Relaxed structures from a DFT study of Cp adsorbed on Rh(211)

They can include metastable forms and reference structures, such as a clean host or a free molecule. Learned potentials proposed many of the starting structures, and made any amorphous part.

A slab (C5H5Rh72), relaxed in rev-vdW-DF2 with the first 36 atoms held:
82
Lattice="10.4379 0 0 -2.0876 10.227 0 0 0 25" pbc="T T F"
Rh 9.394 0.852 6
Rh 7.307 2.557 6
Rh 5.219 4.261 6
Rh 3.131 5.966 6
Rh 1.044 7.67 6
Rh -1.044 9.375 6
Rh 3.479 0 6.778
Rh 1.392 1.704 6.778
Rh -0.696 3.409 6.778
Rh 7.654 5.114 6.778
Rh 5.567 6.818 6.778
Rh 3.479 8.523 6.778
Rh 5.915 0.852 7.556
Rh 3.827 2.557 7.556
Rh 1.74 4.261 7.556
Rh -0.348 5.966 7.556
Rh 8.002 7.67 7.556
Rh 5.915 9.375 7.556
Rh 0 0 8.334
Rh 8.35 1.704 8.334
Rh 6.263 3.409 8.334
Rh 4.175 5.114 8.334
Rh 2.088 6.818 8.334
Rh 0 8.523 8.334
Rh 2.436 0.852 9.112
Rh 0.348 2.557 9.112
Rh 8.698 4.261 9.112
Rh 6.611 5.966 9.112
Rh 4.523 7.67 9.112
Rh 2.436 9.375 9.112
Rh 6.959 0 9.89
Rh 4.871 1.704 9.89
Rh 2.783 3.409 9.89
Rh 0.696 5.114 9.89
Rh -1.392 6.818 9.89
Rh 6.959 8.523 9.89
Rh 9.382 0.838 10.662
Rh 7.297 2.545 10.664
Rh 5.208 4.246 10.662
Rh 3.12 5.956 10.66
Rh 1.037 7.661 10.658
Rh -1.051 9.361 10.66
Rh 1.38 1.675 11.398
Rh 9.73 3.393 11.387
Rh 7.641 5.098 11.387
Rh 5.541 6.801 11.398
Rh 3.451 8.51 11.421
Rh 1.385 10.197 11.421
Rh 5.914 0.85 12.187
Rh 3.842 2.543 12.193
Rh 1.744 4.254 12.177
Rh -0.347 5.967 12.176
Rh 7.994 7.673 12.177
Rh 5.898 9.386 12.193
Rh 10.423 0 13.038
Rh 8.347 1.713 13.042
Rh 6.272 3.408 13.041
Rh 4.178 5.099 13.038
Rh 2.083 6.813 13.041
Rh -0.004 8.516 13.04
Rh 2.392 0.858 13.681
Rh 0.329 2.553 13.693
Rh 8.691 4.253 13.691
Rh 6.611 5.946 13.693
Rh 4.537 7.628 13.681
Rh 2.403 9.337 13.819
Rh 2.723 3.388 14.407
Rh 0.654 5.073 14.415
Rh 9.015 6.769 14.415
Rh 6.95 8.459 14.407
Rh 4.812 1.667 14.465
Rh 4.844 10.16 14.466
C 2.479 9.437 15.985
C 4.2 0.616 16.268
H 1.804 8.618 16.257
C 3.929 9.346 16.266
C 6.519 0.429 16.566
H 3.19 0.909 16.558
C 5.39 1.359 16.566
H 4.412 8.41 16.551
H 7.473 0.65 17.044
H 5.425 2.34 17.041

A slab (C5H5Rh72), relaxed in rev-vdW-DF2 with the first 36 atoms held:
82
Lattice="10.4379 0 0 -2.0876 10.227 0 0 0 25" pbc="T T F"
Rh 9.394 0.852 6
Rh 7.307 2.557 6
Rh 5.219 4.261 6
Rh 3.131 5.966 6
Rh 1.044 7.67 6
Rh -1.044 9.375 6
Rh 3.479 0 6.778
Rh 1.392 1.704 6.778
Rh -0.696 3.409 6.778
Rh 7.654 5.114 6.778
Rh 5.567 6.818 6.778
Rh 3.479 8.523 6.778
Rh 5.915 0.852 7.556
Rh 3.827 2.557 7.556
Rh 1.74 4.261 7.556
Rh -0.348 5.966 7.556
Rh 8.002 7.67 7.556
Rh 5.915 9.375 7.556
Rh 0 0 8.334
Rh 8.35 1.704 8.334
Rh 6.263 3.409 8.334
Rh 4.175 5.114 8.334
Rh 2.088 6.818 8.334
Rh 0 8.523 8.334
Rh 2.436 0.852 9.112
Rh 0.348 2.557 9.112
Rh 8.698 4.261 9.112
Rh 6.611 5.966 9.112
Rh 4.523 7.67 9.112
Rh 2.436 9.375 9.112
Rh 6.959 0 9.89
Rh 4.871 1.704 9.89
Rh 2.783 3.409 9.89
Rh 0.696 5.114 9.89
Rh -1.392 6.818 9.89
Rh 6.959 8.523 9.89
Rh 9.383 0.843 10.659
Rh 7.3 2.548 10.656
Rh 5.211 4.248 10.659
Rh 3.119 5.951 10.66
Rh 1.037 7.66 10.658
Rh -1.055 9.36 10.658
Rh 1.366 1.688 11.398
Rh 9.71 3.4 11.431
Rh 7.652 5.079 11.431
Rh 5.556 6.789 11.399
Rh 3.465 8.504 11.389
Rh 1.377 10.208 11.39
Rh 5.915 0.852 12.175
Rh 3.819 2.559 12.178
Rh 1.717 4.273 12.198
Rh -0.347 5.965 12.181
Rh 8.015 7.651 12.191
Rh 5.918 9.368 12.178
Rh 8.344 1.694 13.027
Rh 6.254 3.401 13.029
Rh 4.161 5.113 13.037
Rh 2.082 6.826 13.039
Rh 0.009 8.52 13.034
Rh 8.352 10.21 13.036
Rh 2.434 0.833 13.693
Rh 0.364 2.51 13.679
Rh 6.567 5.972 13.681
Rh 4.506 7.664 13.695
Rh 2.428 9.365 13.692
Rh 8.666 4.221 13.884
Rh 4.84 1.655 14.415
Rh 2.777 3.342 14.411
Rh 9.013 6.822 14.443
Rh 6.897 8.502 14.41
Rh 4.829 10.185 14.415
Rh 0.699 5.065 14.458
C 9.14 3.673 15.994
C 8.079 4.633 16.005
H 9.003 2.598 16.119
H 7.025 4.387 16.138
C -0.039 4.372 16.323
C 8.648 5.957 16.328
C -0.356 5.772 16.496
H 0.784 3.87 16.837
H 8.08 6.702 16.891
H 0.295 6.496 16.98

A slab (C5H5Rh72), relaxed in rev-vdW-DF2 with the first 36 atoms held:
82
Lattice="10.4379 0 0 -2.0876 10.227 0 0 0 25" pbc="T T F"
Rh 9.394 0.852 6
Rh 7.307 2.557 6
Rh 5.219 4.261 6
Rh 3.131 5.966 6
Rh 1.044 7.67 6
Rh -1.044 9.375 6
Rh 3.479 0 6.778
Rh 1.392 1.704 6.778
Rh -0.696 3.409 6.778
Rh 7.654 5.114 6.778
Rh 5.567 6.818 6.778
Rh 3.479 8.523 6.778
Rh 5.915 0.852 7.556
Rh 3.827 2.557 7.556
Rh 1.74 4.261 7.556
Rh -0.348 5.966 7.556
Rh 8.002 7.67 7.556
Rh 5.915 9.375 7.556
Rh 0 0 8.334
Rh 8.35 1.704 8.334
Rh 6.263 3.409 8.334
Rh 4.175 5.114 8.334
Rh 2.088 6.818 8.334
Rh 0 8.523 8.334
Rh 2.436 0.852 9.112
Rh 0.348 2.557 9.112
Rh 8.698 4.261 9.112
Rh 6.611 5.966 9.112
Rh 4.523 7.67 9.112
Rh 2.436 9.375 9.112
Rh 6.959 0 9.89
Rh 4.871 1.704 9.89
Rh 2.783 3.409 9.89
Rh 0.696 5.114 9.89
Rh -1.392 6.818 9.89
Rh 6.959 8.523 9.89
Rh 9.384 0.84 10.664
Rh 7.295 2.542 10.662
Rh 5.207 4.251 10.66
Rh 3.124 5.957 10.658
Rh 1.036 7.657 10.66
Rh -1.056 9.361 10.662
Rh 1.38 1.688 11.387
Rh 9.729 3.394 11.387
Rh 7.629 5.097 11.398
Rh 5.539 6.805 11.421
Rh 3.473 8.493 11.421
Rh 1.38 10.198 11.398
Rh 5.93 0.838 12.193
Rh 3.832 2.549 12.177
Rh 1.74 4.262 12.176
Rh -0.356 5.969 12.177
Rh 7.986 7.682 12.193
Rh 5.914 9.373 12.188
Rh 10.435 0.009 13.041
Rh 8.36 1.703 13.041
Rh 6.266 3.394 13.038
Rh 4.17 5.108 13.04
Rh 2.084 6.812 13.041
Rh -0.015 8.523 13.038
Rh 2.417 0.848 13.693
Rh 0.341 2.548 13.69
Rh 8.698 4.242 13.693
Rh 6.625 5.924 13.681
Rh 2.392 9.38 13.681
Rh 4.492 7.632 13.819
Rh 4.811 1.684 14.408
Rh 2.741 3.368 14.415
Rh 0.665 5.064 14.415
Rh 9.038 6.755 14.407
Rh 6.933 8.456 14.466
Rh 4.811 10.189 14.466
C 4.571 7.73 15.984
H 3.9 6.908 16.255
C 6.021 7.644 16.267
C 4.198 9.134 16.268
H 6.507 6.711 16.556
C 6.517 8.957 16.568
H 3.186 9.424 16.556
C 5.385 9.882 16.568
H 7.503 0.636 17.042
H 7.472 9.182 17.043

A slab (C5H5Rh72), relaxed in rev-vdW-DF2 with the first 36 atoms held:
82
Lattice="10.4379 0 0 -2.0876 10.227 0 0 0 25" pbc="T T F"
Rh 9.394 0.852 6
Rh 7.307 2.557 6
Rh 5.219 4.261 6
Rh 3.131 5.966 6
Rh 1.044 7.67 6
Rh -1.044 9.375 6
Rh 3.479 0 6.778
Rh 1.392 1.704 6.778
Rh -0.696 3.409 6.778
Rh 7.654 5.114 6.778
Rh 5.567 6.818 6.778
Rh 3.479 8.523 6.778
Rh 5.915 0.852 7.556
Rh 3.827 2.557 7.556
Rh 1.74 4.261 7.556
Rh -0.348 5.966 7.556
Rh 8.002 7.67 7.556
Rh 5.915 9.375 7.556
Rh 0 0 8.334
Rh 8.35 1.704 8.334
Rh 6.263 3.409 8.334
Rh 4.175 5.114 8.334
Rh 2.088 6.818 8.334
Rh 0 8.523 8.334
Rh 2.436 0.852 9.112
Rh 0.348 2.557 9.112
Rh 8.698 4.261 9.112
Rh 6.611 5.966 9.112
Rh 4.523 7.67 9.112
Rh 2.436 9.375 9.112
Rh 6.959 0 9.89
Rh 4.871 1.704 9.89
Rh 2.783 3.409 9.89
Rh 0.696 5.114 9.89
Rh -1.392 6.818 9.89
Rh 6.959 8.523 9.89
Rh 5.206 4.248 10.65
Rh 3.128 5.962 10.644
Rh 1.033 7.655 10.65
Rh 9.384 0.84 10.69
Rh 7.299 2.54 10.668
Rh -1.059 9.365 10.668
Rh 1.365 1.675 11.399
Rh 9.718 3.377 11.398
Rh 7.634 5.089 11.389
Rh 5.551 6.794 11.397
Rh 3.459 8.502 11.397
Rh 1.372 10.202 11.389
Rh 5.926 0.855 12.179
Rh 3.822 2.55 12.167
Rh 1.732 4.252 12.166
Rh -0.354 5.959 12.167
Rh 8.002 7.682 12.179
Rh 5.918 9.379 12.17
Rh 6.257 3.402 13.025
Rh 4.168 5.099 13.03
Rh 2.075 6.808 13.03
Rh -0.006 8.516 13.025
Rh 8.328 1.714 13.243
Rh -2.074 10.208 13.245
Rh 2.469 0.841 13.686
Rh 0.348 2.558 13.722
Rh 8.681 4.292 13.686
Rh 6.591 5.93 13.698
Rh 4.476 7.613 13.687
Rh 2.404 9.349 13.698
Rh 4.83 1.666 14.408
Rh 2.773 3.389 14.41
Rh 0.679 5.1 14.41
Rh 9.016 6.77 14.408
Rh 6.851 8.42 14.427
Rh 4.792 10.101 14.427
C 0.009 0.275 15.48
C -0.339 1.72 15.484
C 8.613 1.766 15.48
H 8.101 2.673 15.819
H -1.086 10.186 15.82
C 8.121 0.464 15.983
C 7.184 9.755 15.983
H 0.186 2.366 16.213
H 7.4 0.443 16.814
H 7.311 9.043 16.813

A slab (C5H5Rh72), relaxed in rev-vdW-DF2 with the first 36 atoms held:
82
Lattice="10.4379 0 0 -2.0876 10.227 0 0 0 25" pbc="T T F"
Rh 9.394 0.852 6
Rh 7.307 2.557 6
Rh 5.219 4.261 6
Rh 3.131 5.966 6
Rh 1.044 7.67 6
Rh -1.044 9.375 6
Rh 3.479 0 6.778
Rh 1.392 1.704 6.778
Rh -0.696 3.409 6.778
Rh 7.654 5.114 6.778
Rh 5.567 6.818 6.778
Rh 3.479 8.523 6.778
Rh 5.915 0.852 7.556
Rh 3.827 2.557 7.556
Rh 1.74 4.261 7.556
Rh -0.348 5.966 7.556
Rh 8.002 7.67 7.556
Rh 5.915 9.375 7.556
Rh 0 0 8.334
Rh 8.35 1.704 8.334
Rh 6.263 3.409 8.334
Rh 4.175 5.114 8.334
Rh 2.088 6.818 8.334
Rh 0 8.523 8.334
Rh 2.436 0.852 9.112
Rh 0.348 2.557 9.112
Rh 8.698 4.261 9.112
Rh 6.611 5.966 9.112
Rh 4.523 7.67 9.112
Rh 2.436 9.375 9.112
Rh 6.959 0 9.89
Rh 4.871 1.704 9.89
Rh 2.783 3.409 9.89
Rh 0.696 5.114 9.89
Rh -1.392 6.818 9.89
Rh 6.959 8.523 9.89
Rh 9.383 0.838 10.653
Rh 7.298 2.538 10.658
Rh 5.205 4.244 10.661
Rh 3.114 5.953 10.658
Rh 1.032 7.657 10.653
Rh -1.055 9.361 10.656
Rh 1.377 1.681 11.398
Rh 9.73 3.384 11.401
Rh 7.643 5.093 11.392
Rh 5.549 6.802 11.393
Rh 3.458 8.505 11.401
Rh 1.372 10.208 11.398
Rh 5.899 0.864 12.2
Rh 3.825 2.554 12.2
Rh 1.755 4.248 12.2
Rh -0.341 5.96 12.178
Rh 8.001 7.668 12.174
Rh 5.908 9.381 12.178
Rh 8.35 1.707 13.042
Rh 6.271 3.414 13.017
Rh 4.179 5.123 13.017
Rh 2.091 6.819 13.042
Rh -0.001 8.512 13.037
Rh 8.341 10.224 13.037
Rh 2.405 0.814 13.679
Rh 0.346 2.554 13.696
Rh 8.687 4.259 13.695
Rh 6.607 5.961 13.695
Rh 4.523 7.658 13.695
Rh 2.434 9.371 13.696
Rh 0.643 5.085 14.409
Rh 9.007 6.776 14.415
Rh 6.925 8.476 14.415
Rh 4.854 10.17 14.409
Rh 4.846 1.665 14.497
Rh 2.748 3.375 14.502
H 5.422 4.595 16.318
C 4.749 3.741 16.395
C 3.971 1.56 16.513
C 5.165 2.372 16.503
C 2.815 2.473 16.517
C 3.324 3.823 16.523
H 3.913 0.526 16.849
H 6.169 2.061 16.791
H 1.82 2.173 16.843
H 2.787 4.724 16.819
